Relaxed point defects in CdGa4As4S (I-4)

Each is one defect in a periodic cell, named by the atoms that it adds and removes. Nearby atoms may have rearranged, and its site needn't be the most stable one. Unless it was free, the lattice is the bulk crystal's, which may come from another functional.

Ga in place of one Cd atom (As20Cd4Ga21S5, charge +1), relaxed in r2SCAN:
50
Lattice="0 9.0318 -5.7179 9.0318 0 -5.7179 -4.5159 -4.5159 -8.5768" pbc="T T T"
Ga 1.833 3.594 -17.186
As 3.561 2.619 -15.788
S 0.024 4.518 -15.755
As 5.509 6.428 -15.768
Ga 2.681 0.918 -14.298
Ga -0.915 2.738 -14.318
Ga -4.503 4.52 -14.289
Cd 4.521 4.525 -14.285
S 4.511 0.025 -12.86
As 0.909 1.928 -12.94
As -2.708 3.601 -12.852
As 2.733 -3.602 -12.844
As 6.44 3.594 -12.785
As 2.614 5.471 -12.787
Ga -1.814 5.454 -11.475
Ga 3.682 -1.791 -11.421
Cd 0.003 0.002 -11.441
Ga -3.651 1.8 -11.429
Ga 5.419 1.842 -11.418
Ga 1.78 3.64 -11.447
Ga 7.263 5.424 -11.409
Ga 3.629 7.225 -11.426
As 3.549 2.622 -10.101
As 5.472 6.406 -10.084
As -3.6 -2.71 -10.013
As 1.912 -0.979 -9.961
S -0.043 4.536 -10.002
As -1.916 0.948 -9.949
As 7.138 0.961 -9.936
Ga 0.91 -2.714 -8.576
Ga -2.742 -0.893 -8.583
Ga 6.337 -0.856 -8.562
Ga 2.721 0.888 -8.623
Ga -0.898 2.707 -8.562
Cd 4.51 4.509 -8.582
Ga 8.102 2.69 -8.525
Ga 0.912 6.325 -8.541
As -0.948 -1.885 -7.257
As 0.966 1.886 -7.251
S 4.517 -0.003 -7.144
As 2.617 5.449 -7.057
As -0.902 7.221 -7.14
As 6.391 3.563 -7.044
Cd 0.007 0.006 -5.73
Ga 5.428 1.774 -5.7
Ga 1.822 3.581 -5.731
As 3.575 2.581 -4.339
S 0.015 4.474 -4.25
As 1.893 -0.975 -4.217
Ga 2.707 0.856 -2.864

As in place of one S atom (As41Cd10Ga40S9, charge -1), relaxed in r2SCAN:
100
Lattice="-9.0318 -9.0318 -5.7179 -13.5477 4.5159 -2.8589 9.0318 0 -11.4357" pbc="T T T"
Ga -7.225 -5.412 -17.174
Ga -10.835 -3.603 -17.169
Cd -0.011 -9.007 -17.145
Ga -3.602 -7.229 -17.137
As -5.464 -6.41 -15.811
As -12.603 -2.643 -15.794
As -3.571 -2.603 -15.832
S -9.027 -4.518 -15.719
As -1.91 -8.081 -15.617
As -7.155 -0.944 -15.646
Ga -9.928 -6.312 -14.267
Ga -0.887 -6.292 -14.29
Cd -13.538 -4.53 -14.276
Cd -4.486 -4.508 -14.299
Cd 4.476 -4.519 -14.297
Ga -8.131 -2.714 -14.274
Ga 0.892 -2.734 -14.293
Ga -11.745 -0.902 -14.336
Ga -2.71 -0.911 -14.319
Ga -6.315 0.895 -14.314
As -9.994 -1.905 -12.957
As 0.959 1.904 -12.951
As -8.076 -7.136 -12.946
As -0.945 -1.869 -12.943
S -4.517 -0.002 -12.86
S 4.52 -0.006 -12.859
As -8.071 1.883 -12.941
As -11.641 -5.481 -12.762
As -2.614 -5.493 -12.771
As -15.453 -3.563 -12.787
As -6.407 -3.563 -12.79
As 2.609 -3.533 -12.767
As -2.617 3.567 -12.781
Ga -16.269 -5.421 -11.466
Ga -7.236 -5.41 -11.456
Ga -10.826 -3.618 -11.453
Ga -1.801 -3.61 -11.485
Ga -7.233 3.609 -11.461
Ga -3.63 -7.227 -11.411
Ga -14.444 -1.804 -11.422
Ga -5.414 -1.804 -11.413
Ga 3.629 -1.807 -11.402
Cd -9.031 -0.017 -11.435
Cd -0.007 0.014 -11.425
Ga -3.622 1.806 -11.42
As -14.51 -6.406 -10.102
As -5.484 -6.418 -10.092
As -12.592 -2.616 -10.099
As -3.552 -2.616 -10.104
As -5.474 2.619 -10.089
S -18.063 -4.524 -10.006
S -9.033 -4.52 -9.995
S -0.006 -4.517 -10.014
As -16.162 -0.962 -9.926
As -7.131 -0.961 -9.917
As 1.902 -0.946 -9.923
As -10.938 0.962 -9.944
As -1.906 0.971 -9.917
Ga -6.32 -8.146 -8.606
Cd -13.545 -4.519 -8.589
Cd -4.506 -4.512 -8.592
Ga 0.89 -2.711 -8.572
Ga -11.744 -0.89 -8.613
Ga -2.72 -0.895 -8.606
Ga -6.314 0.897 -8.598
Ga 2.718 0.905 -8.597
Ga -9.927 2.702 -8.564
Ga -9.927 -6.326 -8.534
Ga -17.159 -2.723 -8.55
Ga -8.133 -2.715 -8.537
As -19.017 -1.909 -7.257
As -8.054 -7.144 -7.244
As -10.015 -1.899 -7.249
As -0.964 -1.896 -7.241
As -8.082 1.881 -7.233
As -11.663 -5.464 -7.075
As -15.435 -3.561 -7.066
As -6.394 -3.576 -7.08
S -13.552 0.002 -7.149
S -4.517 -0.005 -7.144
S 4.513 -0.004 -7.141
As -11.643 3.546 -7.072
Ga -7.26 -5.411 -5.723
Ga -10.808 -3.625 -5.718
Ga -1.803 -3.619 -5.743
Ga -14.459 -1.792 -5.688
Ga -5.427 -1.813 -5.698
Cd -9.023 -0.035 -5.712
Cd -0.001 -0.006 -5.715
Ga -12.651 1.8 -5.695
Ga -3.62 1.791 -5.69
As -3.565 -2.626 -4.377
As -14.503 2.621 -4.365
As -9.03 -4.513 -4.286
As -7.116 -0.946 -4.183
As -10.928 0.95 -4.211
As -1.898 0.952 -4.202
Ga -2.712 -0.908 -2.882
Ga -6.307 0.907 -2.883
Ga -9.934 2.708 -2.837
